Relaxed surfaces of Zr2TiSnO8 (P2)

Miller indices refer to the conventional cell with roughly a = 4.9 Å, b = 5.8 Å, c = 5.2 Å, beta = 90.8°. A slab's termination, or an adsorbate's site, needn't be the most stable one. Unless it was free, the lattice is the bulk crystal's, which may come from another functional.

A (001) slab (32 O, 4 Sn, 4 Ti and 8 Zr atoms), relaxed in r2SCAN with the first 18 atoms held:
48
Lattice="4.8243 5.693 0 -4.8243 5.693 0 0 0 24.5671" pbc="T T F"
Sn -2.412 2.866 9.687
Sn 2.412 2.866 9.687
Zr 0 5.676 9.687
Zr 0 11.369 9.687
O -3.473 6.964 10.55
O 1.352 6.964 10.55
O 1.096 4.076 10.656
O 1.096 9.769 10.656
O -1.256 2.528 11.408
O -1.078 5.264 11.389
O 3.747 5.264 11.389
O -1.256 8.221 11.408
Ti -0.033 3.658 12.262
Zr -2.445 6.449 12.262
Zr 2.379 6.449 12.262
Ti -0.033 9.351 12.262
O 1.19 2.528 13.116
O 1.19 8.221 13.116
O -1.146 5.182 6.346
O 3.681 5.182 6.345
O -1.021 2.435 6.369
O -1.018 8.127 6.369
Zr -2.254 6.628 7.09
Zr 2.571 6.624 7.09
Ti -0.196 3.789 7.186
Ti -0.192 9.48 7.189
O 1.347 2.661 7.891
O -3.781 5.408 7.89
O 1.044 5.408 7.888
O 1.346 8.356 7.892
O -1.058 4.037 8.818
O -1.059 9.73 8.817
O -1.384 6.916 8.861
O 3.44 6.916 8.862
O -3.852 5.303 13.106
O 0.974 5.303 13.106
O -1.055 3.942 13.972
O -1.055 9.634 13.979
O -1.499 6.825 14.098
O 3.325 6.825 14.102
Sn 2.258 2.774 14.799
Sn 2.259 8.467 14.799
Zr -4.65 5.591 14.916
Zr 0.172 5.592 14.916
O 1.045 1.448 15.696
O -3.377 4.301 15.727
O 1.44 4.298 15.727
O 1.042 7.143 15.694

A (001) slab (32 O, 4 Sn, 4 Ti and 8 Zr atoms), relaxed in r2SCAN with the first 16 atoms held:
48
Lattice="4.8243 5.693 0 -4.8243 5.693 0 0 0 24.5671" pbc="T T F"
O -3.377 4.301 6.343
O 1.44 4.298 6.343
O 1.045 1.448 6.374
O 1.042 7.143 6.375
Zr -4.65 5.591 7.154
Zr 0.172 5.592 7.154
Sn 2.258 2.774 7.271
Sn 2.259 8.467 7.271
O -1.499 6.825 7.972
O 3.325 6.825 7.968
O -1.055 3.942 8.097
O -1.055 9.634 8.091
O 1.19 2.528 8.954
O -3.852 5.303 8.964
O 0.974 5.303 8.963
O 1.19 8.221 8.954
Ti -0.086 3.63 9.761
Zr -2.369 6.428 9.775
Zr 2.455 6.429 9.774
Ti -0.087 9.323 9.759
O -1.288 2.476 10.62
O -1.288 8.169 10.619
O -1.076 5.201 10.661
O 3.748 5.2 10.659
O 1.1 4.026 11.392
O 1.099 9.719 11.391
O -3.512 6.909 11.463
O 1.313 6.909 11.462
Sn 2.324 2.759 12.365
Zr -4.726 5.583 12.383
Zr 0.099 5.583 12.384
Sn 2.324 8.452 12.364
O -1.089 3.922 13.214
O -1.398 6.792 13.152
O 3.426 6.792 13.152
O -1.089 9.615 13.214
O 1.299 2.507 14.149
O 1.299 8.2 14.148
O -3.775 5.261 14.167
O 1.049 5.261 14.169
Ti -0.237 3.658 14.837
Ti -0.236 9.351 14.837
Zr -2.226 6.497 14.935
Zr 2.598 6.497 14.935
O -1.057 2.313 15.677
O -1.138 5.056 15.705
O 3.687 5.056 15.705
O -1.056 8.006 15.677

A (001) slab with H2O added as an adsorbate (2 H, 33 O, 4 Sn, 4 Ti and 8 Zr atoms), relaxed in r2SCAN with the first 16 atoms held:
51
Lattice="4.8243 5.693 0 -4.8243 5.693 0 0 0 24.5671" pbc="T T F"
O -1.146 5.182 6.343
O 3.681 5.182 6.343
O -1.021 2.435 6.366
O -1.018 8.127 6.366
Zr -2.254 6.628 7.087
Zr 2.571 6.624 7.087
Ti -0.196 3.789 7.183
Ti -0.192 9.48 7.186
O 1.347 2.661 7.888
O -3.781 5.408 7.887
O 1.044 5.408 7.885
O 1.346 8.356 7.889
O -1.058 4.037 8.815
O -1.059 9.73 8.815
O -1.384 6.916 8.858
O 3.44 6.916 8.859
Sn 2.347 2.883 9.674
Zr -4.725 5.72 9.661
Zr 0.09 5.704 9.653
Sn 2.357 8.572 9.684
O 1.123 4.157 10.65
O -3.461 7.008 10.573
O 1.342 7.012 10.559
O 1.104 9.837 10.638
O -1.267 2.592 11.422
O -1.064 5.313 11.387
O 3.764 5.322 11.397
O -1.257 8.28 11.405
Ti -0.095 9.461 12.241
Ti -0.095 3.764 12.287
Zr 2.403 6.509 12.281
Zr -2.324 6.56 12.294
O 1.224 2.624 12.988
O 1.209 8.317 12.968
O -3.802 5.418 13.107
O 0.967 5.4 13.138
O -1.042 9.75 13.942
O -1.062 4.042 13.973
O -1.453 6.975 14.117
O 3.332 6.953 14.088
Sn 2.23 2.9 14.727
Sn 2.202 8.614 14.694
Zr -4.696 5.754 14.831
Zr 0.187 5.712 15.027
O 1.026 1.573 15.64
O -3.402 4.433 15.739
O 1.545 4.426 15.735
O 1.095 7.299 15.686
H -2.243 5.044 16.375
O -1.286 5.36 16.665
H -1.066 4.981 17.52

A (001) slab with H2O added as an adsorbate (2 H, 33 O, 4 Sn, 4 Ti and 8 Zr atoms), relaxed in r2SCAN with the first 16 atoms held:
51
Lattice="4.8243 5.693 0 -4.8243 5.693 0 0 0 24.5671" pbc="T T F"
O -3.377 4.301 6.343
O 1.44 4.298 6.343
O 1.045 1.448 6.374
O 1.042 7.143 6.375
Zr -4.65 5.591 7.154
Zr 0.172 5.592 7.154
Sn 2.258 2.774 7.271
Sn 2.259 8.467 7.271
O -1.499 6.825 7.972
O 3.325 6.825 7.968
O -1.055 3.942 8.097
O -1.055 9.634 8.091
O 1.19 2.528 8.954
O -3.852 5.303 8.964
O 0.974 5.303 8.963
O 1.19 8.221 8.954
Ti -0.054 3.648 9.775
Zr -2.377 6.438 9.772
Zr 2.464 6.409 9.773
Ti -0.098 9.311 9.756
O -1.278 2.465 10.588
O -1.292 8.172 10.633
O -1.087 5.207 10.668
O 3.755 5.191 10.669
O 1.077 4.024 11.413
O -3.525 6.917 11.45
O 1.093 9.71 11.382
O 1.321 6.894 11.461
Sn 2.365 8.456 12.282
Sn 2.302 2.751 12.409
Zr -4.692 5.579 12.379
Zr 0.014 5.647 12.409
O 3.453 6.808 13.132
O -1.114 3.931 13.201
O -1.428 6.84 13.194
O -1.117 9.659 13.272
O -3.735 5.185 14.135
O 1.075 5.248 14.147
O 1.289 8.139 14.061
O 1.263 2.511 14.177
Ti -0.284 3.639 14.834
Zr 2.543 6.507 14.845
Ti -0.118 9.275 14.753
Zr -2.326 6.519 15.159
O -1.215 2.333 15.658
O -1.063 5.065 15.686
O -0.986 8.062 15.678
O 3.839 5.176 15.821
H 4.592 5.685 16.235
O -3.616 6.517 16.711
H 0.869 1.459 17.34

A (001) slab with H2O added as an adsorbate (2 H, 33 O, 4 Sn, 4 Ti and 8 Zr atoms), relaxed in r2SCAN with the first 16 atoms held:
51
Lattice="4.8243 5.693 0 -4.8243 5.693 0 0 0 24.5671" pbc="T T F"
O -3.377 4.301 6.343
O 1.44 4.298 6.343
O 1.045 1.448 6.374
O 1.042 7.143 6.375
Zr -4.65 5.591 7.154
Zr 0.172 5.592 7.154
Sn 2.258 2.774 7.271
Sn 2.259 8.467 7.271
O -1.499 6.825 7.972
O 3.325 6.825 7.968
O -1.055 3.942 8.097
O -1.055 9.634 8.091
O 1.19 2.528 8.954
O -3.852 5.303 8.964
O 0.974 5.303 8.963
O 1.19 8.221 8.954
Ti -0.071 3.637 9.772
Zr -2.374 6.432 9.77
Zr 2.46 6.422 9.774
Ti -0.094 9.316 9.758
O -1.287 2.474 10.613
O -1.289 8.166 10.625
O -1.08 5.207 10.666
O 3.75 5.194 10.658
O 1.084 4.03 11.409
O -3.524 6.918 11.446
O 1.1 9.71 11.381
O 1.318 6.903 11.466
Sn 2.336 8.452 12.339
Sn 2.31 2.75 12.382
Zr -4.704 5.579 12.374
Zr 0.047 5.63 12.391
O -1.094 3.927 13.204
O -1.432 6.809 13.18
O 3.445 6.797 13.152
O -1.1 9.627 13.221
O -3.732 5.206 14.117
O 1.318 8.172 14.131
O 1.284 2.525 14.165
O 1.055 5.256 14.172
Ti -0.241 3.678 14.81
Ti -0.194 9.328 14.791
Zr 2.595 6.48 14.904
Zr -2.271 6.51 15.068
O -1.052 2.311 15.697
O -1.117 5.053 15.707
O 3.785 5.102 15.722
O -1.019 8.022 15.674
H 0.348 1.624 16.526
H -4.517 5.842 16.462
O -3.851 6.562 16.658

A (001) slab with H2O added as an adsorbate (2 H, 33 O, 4 Sn, 4 Ti and 8 Zr atoms), relaxed in r2SCAN with the first 16 atoms held:
51
Lattice="4.8243 5.693 0 -4.8243 5.693 0 0 0 24.5671" pbc="T T F"
O -3.377 4.301 6.343
O 1.44 4.298 6.343
O 1.045 1.448 6.374
O 1.042 7.143 6.375
Zr -4.65 5.591 7.154
Zr 0.172 5.592 7.154
Sn 2.258 2.774 7.271
Sn 2.259 8.467 7.271
O -1.499 6.825 7.972
O 3.325 6.825 7.968
O -1.055 3.942 8.097
O -1.055 9.634 8.091
O 1.19 2.528 8.954
O -3.852 5.303 8.964
O 0.974 5.303 8.963
O 1.19 8.221 8.954
Ti -0.085 3.633 9.758
Zr -2.379 6.433 9.788
Zr 2.459 6.423 9.769
Ti -0.083 9.325 9.754
O -1.285 2.476 10.617
O -1.282 8.17 10.617
O -1.072 5.203 10.668
O 3.743 5.193 10.655
O 1.109 4.033 11.403
O 1.31 6.905 11.446
O 1.107 9.726 11.375
O -3.5 6.916 11.485
Sn 2.318 8.451 12.347
Zr 0.105 5.586 12.377
Sn -2.462 8.476 12.367
Zr 0.085 11.256 12.394
O -1.386 6.797 13.146
O 3.408 6.782 13.15
O -1.088 3.919 13.213
O -1.058 9.617 13.254
O 1.301 8.181 14.108
O 1.304 2.529 14.154
O -3.779 5.307 14.162
O 0.977 5.275 14.229
Ti -0.234 3.663 14.822
Zr -2.245 6.525 14.898
Zr 2.575 6.529 14.932
Ti -0.198 9.365 14.967
O -1.023 2.299 15.675
O 3.624 5.057 15.731
O -1.08 7.995 15.7
O -1.301 4.976 15.753
H -2.631 4.07 16.33
O 1.289 9.406 16.57
H 1.011 9.817 17.392

A (001) slab with H2O added as an adsorbate (2 H, 33 O, 4 Sn, 4 Ti and 8 Zr atoms), relaxed in r2SCAN with the first 16 atoms held:
51
Lattice="4.8243 5.693 0 -4.8243 5.693 0 0 0 24.5671" pbc="T T F"
O -1.146 5.182 6.343
O 3.681 5.182 6.343
O -1.021 2.435 6.366
O -1.018 8.127 6.366
Zr -2.254 6.628 7.087
Zr 2.571 6.624 7.087
Ti -0.196 3.789 7.183
Ti -0.192 9.48 7.186
O 1.347 2.661 7.888
O -3.781 5.408 7.887
O 1.044 5.408 7.885
O 1.346 8.356 7.889
O -1.058 4.037 8.815
O -1.059 9.73 8.815
O -1.384 6.916 8.858
O 3.44 6.916 8.859
Zr -4.714 5.715 9.65
Sn 2.362 2.871 9.673
Zr 0.086 5.73 9.67
Sn 2.35 8.572 9.683
O 1.101 4.133 10.626
O -3.49 7.029 10.593
O 1.374 6.996 10.591
O 1.126 9.852 10.644
O 3.763 5.321 11.343
O -1.256 2.568 11.433
O -1.076 5.353 11.39
O -1.279 8.269 11.401
Ti -0.024 3.747 12.206
Zr -2.416 6.542 12.326
Zr 2.521 6.543 12.297
Ti -0.14 9.459 12.269
O 1.006 5.423 13.044
O 1.185 8.3 13.025
O 1.209 2.67 13.051
O -3.862 5.411 13.186
O -1.181 9.835 13.784
O -1.086 4.134 13.867
O -1.509 7.011 14.131
O 3.245 6.924 14.232
Zr 0.084 5.701 14.737
Sn 2.281 8.637 14.677
Sn 2.213 2.937 14.895
Zr -4.694 5.556 15.027
O 0.962 1.502 15.638
O -3.213 4.412 15.749
O 1.115 4.403 15.711
O 0.903 7.411 15.77
H 0.26 8.081 16.108
O -1.112 9.27 16.251
H -1.49 9.383 17.13

A (001) slab with H2O added as an adsorbate (2 H, 33 O, 4 Sn, 4 Ti and 8 Zr atoms), relaxed in r2SCAN with the first 16 atoms held:
51
Lattice="4.8243 5.693 0 -4.8243 5.693 0 0 0 24.5671" pbc="T T F"
O -1.146 5.182 6.343
O 3.681 5.182 6.343
O -1.021 2.435 6.366
O -1.018 8.127 6.366
Zr -2.254 6.628 7.087
Zr 2.571 6.624 7.087
Ti -0.196 3.789 7.183
Ti -0.192 9.48 7.186
O 1.347 2.661 7.888
O -3.781 5.408 7.887
O 1.044 5.408 7.885
O 1.346 8.356 7.889
O -1.058 4.037 8.815
O -1.059 9.73 8.815
O -1.384 6.916 8.858
O 3.44 6.916 8.859
Zr -4.744 5.696 9.649
Sn 2.36 2.88 9.686
Zr 0.1 5.722 9.665
Sn 2.348 8.576 9.676
O -3.498 7.016 10.547
O 1.105 4.145 10.638
O 1.366 7.007 10.574
O 1.137 9.861 10.657
O -1.255 2.582 11.405
O -1.056 5.319 11.406
O 3.758 5.304 11.381
O -1.265 8.284 11.417
Ti -0.087 3.761 12.238
Zr -2.476 6.47 12.254
Zr 2.513 6.554 12.298
Ti -0.09 9.448 12.295
O 1.218 2.612 12.962
O 1.225 8.301 12.997
O -3.873 5.372 13.143
O 1.034 5.408 13.119
O -1.005 4.031 13.951
O -1.496 6.935 14.045
O -1.072 9.72 13.98
O 3.388 6.968 14.107
Sn 2.22 2.897 14.68
Sn 2.252 8.568 14.734
Zr 0.064 5.792 14.783
Zr -4.649 5.684 15.113
O 1.017 7.239 15.622
O 1.128 1.608 15.689
O -3.211 4.421 15.727
O 1.405 4.418 15.775
H 2.208 4.871 16.222
O 3.623 5.296 16.611
H 3.866 5.147 17.526

A (001) slab with NH3 added as an adsorbate (3 H, 1 N, 32 O, 4 Sn, 4 Ti and 8 Zr atoms), relaxed in r2SCAN with the first 16 atoms held:
52
Lattice="4.8243 5.693 0 -4.8243 5.693 0 0 0 24.5671" pbc="T T F"
O -3.377 4.301 6.343
O 1.44 4.298 6.343
O 1.045 1.448 6.374
O 1.042 7.143 6.375
Zr -4.65 5.591 7.154
Zr 0.172 5.592 7.154
Sn 2.258 2.774 7.271
Sn 2.259 8.467 7.271
O -1.499 6.825 7.972
O 3.325 6.825 7.968
O -1.055 3.942 8.097
O -1.055 9.634 8.091
O 1.19 2.528 8.954
O -3.852 5.303 8.964
O 0.974 5.303 8.963
O 1.19 8.221 8.954
Ti -0.063 3.651 9.744
Zr -2.39 6.428 9.807
Zr 2.482 6.39 9.753
Ti -0.061 9.328 9.778
O -1.26 2.46 10.572
O -1.286 8.167 10.622
O -1.068 5.2 10.671
O 3.75 5.2 10.709
O 1.11 4.027 11.4
O 1.319 6.908 11.381
O 1.092 9.759 11.386
O -3.516 6.879 11.513
Sn 2.372 8.471 12.235
Zr 0.139 5.611 12.361
Sn -2.462 8.459 12.369
Zr -0.001 11.289 12.483
O -1.388 6.763 13.146
O -1.111 3.951 13.213
O 3.346 6.846 13.198
O -1.071 9.612 13.281
O 1.185 8.152 13.876
O 1.266 2.484 14.087
O 1.049 5.28 14.203
O -3.851 5.237 14.315
Ti -0.184 3.639 14.783
Zr -2.24 6.403 14.893
Ti -0.13 9.19 14.948
Zr 2.321 6.762 15.019
O -0.939 2.263 15.648
O -1.288 8.056 15.642
O -1.135 5.023 15.728
O 3.584 5.155 15.842
H 4.261 5.738 16.207
N 1.232 8.311 16.402
H 2.024 8.868 16.717
H 0.705 8.02 17.218

A (001) slab with NH3 added as an adsorbate (3 H, 1 N, 32 O, 4 Sn, 4 Ti and 8 Zr atoms), relaxed in r2SCAN with the first 16 atoms held:
52
Lattice="4.8243 5.693 0 -4.8243 5.693 0 0 0 24.5671" pbc="T T F"
O -1.146 5.182 6.343
O 3.681 5.182 6.343
O -1.021 2.435 6.366
O -1.018 8.127 6.366
Zr -2.254 6.628 7.087
Zr 2.571 6.624 7.087
Ti -0.196 3.789 7.183
Ti -0.192 9.48 7.186
O 1.347 2.661 7.888
O -3.781 5.408 7.887
O 1.044 5.408 7.885
O 1.346 8.356 7.889
O -1.058 4.037 8.815
O -1.059 9.73 8.815
O -1.384 6.916 8.858
O 3.44 6.916 8.859
Sn 2.351 2.881 9.67
Zr -4.717 5.715 9.661
Zr 0.089 5.706 9.667
Sn 2.348 8.578 9.675
O 1.105 4.133 10.647
O -3.477 7.024 10.58
O 1.353 7.01 10.563
O 1.107 9.839 10.635
O -1.254 2.59 11.422
O -1.058 5.331 11.401
O 3.761 5.326 11.382
O -1.269 8.291 11.412
Ti -0.051 3.743 12.28
Zr -2.335 6.58 12.295
Zr 2.483 6.574 12.268
Ti -0.117 9.472 12.279
O 1.197 8.32 12.988
O 1.225 2.648 13.066
O -3.813 5.425 13.081
O 1.019 5.411 13.062
O -1.074 9.773 13.936
O -1.072 4.079 13.969
O -1.5 6.943 14.137
O 3.305 6.967 14.13
Sn 2.196 8.628 14.724
Zr 0.2 5.726 14.82
Zr -4.643 5.756 14.842
Sn 2.264 2.9 14.883
O 0.975 1.584 15.714
O -3.461 4.407 15.734
O 1.346 4.438 15.734
O 1.017 7.312 15.697
H -0.328 8.199 16.53
N -1.309 8.463 16.737
H -1.757 7.748 17.302
H -1.351 9.33 17.26

A (001) slab with NH3 added as an adsorbate (3 H, 1 N, 32 O, 4 Sn, 4 Ti and 8 Zr atoms), relaxed in r2SCAN with the first 16 atoms held:
52
Lattice="4.8243 5.693 0 -4.8243 5.693 0 0 0 24.5671" pbc="T T F"
O -1.146 5.182 6.343
O 3.681 5.182 6.343
O -1.021 2.435 6.366
O -1.018 8.127 6.366
Zr -2.254 6.628 7.087
Zr 2.571 6.624 7.087
Ti -0.196 3.789 7.183
Ti -0.192 9.48 7.186
O 1.347 2.661 7.888
O -3.781 5.408 7.887
O 1.044 5.408 7.885
O 1.346 8.356 7.889
O -1.058 4.037 8.815
O -1.059 9.73 8.815
O -1.384 6.916 8.858
O 3.44 6.916 8.859
Sn 2.355 2.878 9.683
Zr -4.731 5.706 9.656
Zr 0.102 5.721 9.659
Sn 2.345 8.579 9.673
O 1.103 4.145 10.635
O -3.477 7.009 10.565
O 1.363 7.009 10.572
O 1.113 9.844 10.651
O -1.262 2.594 11.403
O -1.057 5.333 11.39
O 3.76 5.318 11.39
O -1.272 8.294 11.429
Ti -0.097 3.774 12.24
Zr -2.406 6.517 12.29
Zr 2.5 6.567 12.292
Ti -0.103 9.468 12.292
O 1.198 2.623 12.974
O 1.204 8.311 12.993
O -3.847 5.396 13.126
O 1.033 5.419 13.103
O -1.067 4.088 13.918
O -1.071 9.756 13.995
O -1.493 6.971 14.1
O 3.385 6.997 14.107
Sn 2.189 2.934 14.7
Sn 2.227 8.611 14.711
Zr 0.151 5.76 14.834
Zr -4.625 5.734 15.013
O 1.11 1.6 15.709
O -3.307 4.419 15.744
O 1.333 4.397 15.729
O 1.085 7.256 15.669
H 2.664 5.186 16.604
N 3.596 5.539 16.89
H 3.451 6.439 17.333
H 3.977 4.917 17.594

A (001) slab with NH3 added as an adsorbate (3 H, 1 N, 32 O, 4 Sn, 4 Ti and 8 Zr atoms), relaxed in r2SCAN with the first 16 atoms held:
52
Lattice="4.8243 5.693 0 -4.8243 5.693 0 0 0 24.5671" pbc="T T F"
O -3.377 4.301 6.343
O 1.44 4.298 6.343
O 1.045 1.448 6.374
O 1.042 7.143 6.375
Zr -4.65 5.591 7.154
Zr 0.172 5.592 7.154
Sn 2.258 2.774 7.271
Sn 2.259 8.467 7.271
O -1.499 6.825 7.972
O 3.325 6.825 7.968
O -1.055 3.942 8.097
O -1.055 9.634 8.091
O 1.19 2.528 8.954
O -3.852 5.303 8.964
O 0.974 5.303 8.963
O 1.19 8.221 8.954
Ti -0.078 3.633 9.769
Zr -2.375 6.433 9.771
Zr 2.461 6.421 9.773
Ti -0.091 9.318 9.757
O -1.29 2.475 10.615
O -1.29 8.169 10.62
O -1.082 5.202 10.66
O 3.753 5.197 10.662
O 1.086 4.023 11.405
O 1.1 9.713 11.387
O -3.52 6.913 11.455
O 1.316 6.902 11.46
Sn 2.327 8.447 12.348
Sn 2.317 2.751 12.38
Zr -4.707 5.576 12.382
Zr 0.059 5.615 12.381
O 3.444 6.796 13.144
O -1.103 3.928 13.214
O -1.415 6.812 13.161
O -1.1 9.628 13.222
O 1.307 8.183 14.133
O 1.292 2.518 14.168
O -3.755 5.234 14.163
O 1.041 5.251 14.158
Ti -0.229 3.639 14.806
Ti -0.224 9.347 14.82
Zr 2.588 6.472 14.899
Zr -2.221 6.464 15.033
O -1.062 2.29 15.691
O -1.092 5.025 15.741
O 3.696 5.06 15.725
O -0.998 7.996 15.689
H 0.313 1.416 16.612
N -3.615 6.709 16.926
H -3.839 5.828 17.374
H -3.214 7.322 17.627

A (001) slab (32 O, 4 Sn, 4 Ti and 8 Zr atoms), relaxed in r2SCAN with the first 16 atoms held:
48
Lattice="4.8243 5.693 0 -4.8243 5.693 0 0 0 24.5671" pbc="T T F"
O -1.146 5.182 6.343
O 3.681 5.182 6.343
O -1.021 2.435 6.366
O -1.018 8.127 6.366
Zr -2.254 6.628 7.087
Zr 2.571 6.624 7.087
Ti -0.196 3.789 7.183
Ti -0.192 9.48 7.186
O 1.347 2.661 7.888
O -3.781 5.408 7.887
O 1.044 5.408 7.885
O 1.346 8.356 7.889
O -1.058 4.037 8.815
O -1.059 9.73 8.815
O -1.384 6.916 8.858
O 3.44 6.916 8.859
Sn 2.35 2.882 9.676
Zr -4.727 5.713 9.66
Zr 0.098 5.714 9.659
Sn 2.35 8.576 9.676
O 1.11 4.149 10.641
O -3.47 7.011 10.568
O 1.354 7.011 10.567
O 1.109 9.841 10.642
O -1.26 2.59 11.413
O -1.063 5.322 11.389
O 3.761 5.321 11.39
O -1.26 8.282 11.413
Ti -0.094 3.767 12.266
Zr -2.354 6.554 12.288
Zr 2.47 6.554 12.287
Ti -0.094 9.459 12.268
O 1.218 2.635 12.978
O 1.219 8.328 12.978
O -3.827 5.424 13.106
O 0.998 5.425 13.107
O -1.058 4.054 13.959
O -1.058 9.746 13.959
O -1.489 6.958 14.12
O 3.337 6.958 14.118
Sn 2.208 2.906 14.729
Sn 2.21 8.599 14.729
Zr -4.638 5.713 14.898
Zr 0.186 5.713 14.898
O 1.029 1.588 15.654
O -3.377 4.418 15.714
O 1.447 4.418 15.714
O 1.031 7.281 15.653
